Relaxed structures: CoCu11

Biaxial strain was applied to CoCu11 in the (010) plane. Positive strain is tensile. Indices refer to the conventional cell of the ordered crystal (C2/m). On the cubic axes of the simpler crystal in which Cu and Co aren't told apart, (010) is of the type {110}. The atoms and the rest of the lattice relaxed, so that the only stress is the imposed one.

CoCu11 (C2/m), +1.5% biaxial strain in the (010) plane, spin-polarized, relaxed in r2SCAN:
{"group": "C2/m", "cell": {"a": 8.522, "b": 7.53, "c": 4.443, "beta": 100.32}, "sites": [["Co", "2a", 0, 0, 0], ["Cu", "2d", 0, 0.5, 0.5], ["Cu", "4g", 0, 0.3334, 0], ["Cu", "4h", 0, 0.1667, 0.5], ["Cu", "4i", 0.2499, 0, 0.7493], ["Cu", "8j", 0.2497, 0.3331, 0.7506]]}

CoCu11 (C2/m), +1.5% biaxial strain in the (010) plane, spin-polarized, relaxed in PBEsol:
{"group": "C2/m", "cell": {"a": 8.476, "b": 7.477, "c": 4.399, "beta": 100.57}, "sites": [["Co", "2a", 0, 0, 0], ["Cu", "2d", 0, 0.5, 0.5], ["Cu", "4g", 0, 0.3318, 0], ["Cu", "4h", 0, 0.1653, 0.5], ["Cu", "4i", 0.2492, 0, 0.7523], ["Cu", "8j", 0.2489, 0.166, 0.2493]]}

CoCu11 (C2/m), +3% biaxial strain in the (010) plane, spin-polarized, relaxed in r2SCAN:
{"group": "C2/m", "cell": {"a": 8.648, "b": 7.449, "c": 4.509, "beta": 100.32}, "sites": [["Co", "2a", 0, 0, 0], ["Cu", "2d", 0, 0.5, 0.5], ["Cu", "4g", 0, 0.3335, 0], ["Cu", "4h", 0, 0.1668, 0.5], ["Cu", "4i", 0.2498, 0, 0.7492], ["Cu", "8j", 0.2497, 0.3331, 0.7507]]}

CoCu11 (C2/m), +3% biaxial strain in the (010) plane, spin-polarized, relaxed in PBEsol:
{"group": "C2/m", "cell": {"a": 8.601, "b": 7.4, "c": 4.464, "beta": 100.57}, "sites": [["Co", "2a", 0, 0, 0], ["Cu", "2d", 0, 0.5, 0.5], ["Cu", "4g", 0, 0.3319, 0], ["Cu", "4h", 0, 0.1655, 0.5], ["Cu", "4i", 0.2489, 0, 0.7526], ["Cu", "8j", 0.2486, 0.1661, 0.2492]]}

CoCu11 (C2/m), +4.5% biaxial strain in the (010) plane, spin-polarized, relaxed in r2SCAN:
{"group": "C2/m", "cell": {"a": 8.774, "b": 7.384, "c": 4.574, "beta": 100.32}, "sites": [["Co", "2a", 0, 0, 0], ["Cu", "2d", 0, 0.5, 0.5], ["Cu", "4g", 0, 0.3336, 0], ["Cu", "4h", 0, 0.1668, 0.5], ["Cu", "4i", 0.2497, 0, 0.7491], ["Cu", "8j", 0.2497, 0.3332, 0.7508]]}

CoCu11 (C2/m), +4.5% biaxial strain in the (010) plane, spin-polarized, relaxed in PBEsol:
{"group": "C2/m", "cell": {"a": 8.726, "b": 7.338, "c": 4.529, "beta": 100.57}, "sites": [["Co", "2a", 0, 0, 0], ["Cu", "2d", 0, 0.5, 0.5], ["Cu", "4g", 0, 0.332, 0], ["Cu", "4h", 0, 0.1657, 0.5], ["Cu", "4i", 0.2486, 0, 0.7529], ["Cu", "8j", 0.2482, 0.1661, 0.2491]]}

CoCu11 (C2/m), +4.5% biaxial strain in the (010) plane, other dimensions held, spin-polarized, relaxed in r2SCAN:
{"group": "C2/m", "cell": {"a": 8.774, "b": 7.615, "c": 4.574, "beta": 100.32}, "sites": [["Co", "2a", 0, 0, 0], ["Cu", "2d", 0, 0.5, 0.5], ["Cu", "4g", 0, 0.3335, 0], ["Cu", "4h", 0, 0.1667, 0.5], ["Cu", "4i", 0.2497, 0, 0.7491], ["Cu", "8j", 0.2497, 0.3331, 0.7509]]}

CoCu11 (C2/m), +4.5% biaxial strain in the (010) plane, other dimensions held, spin-polarized, relaxed in PBEsol:
{"group": "C2/m", "cell": {"a": 8.726, "b": 7.574, "c": 4.529, "beta": 100.57}, "sites": [["Co", "2a", 0, 0, 0], ["Cu", "2d", 0, 0.5, 0.5], ["Cu", "4g", 0, 0.3315, 0], ["Cu", "4h", 0, 0.1653, 0.5], ["Cu", "4i", 0.2487, 0, 0.753], ["Cu", "8j", 0.2483, 0.1658, 0.2489]]}
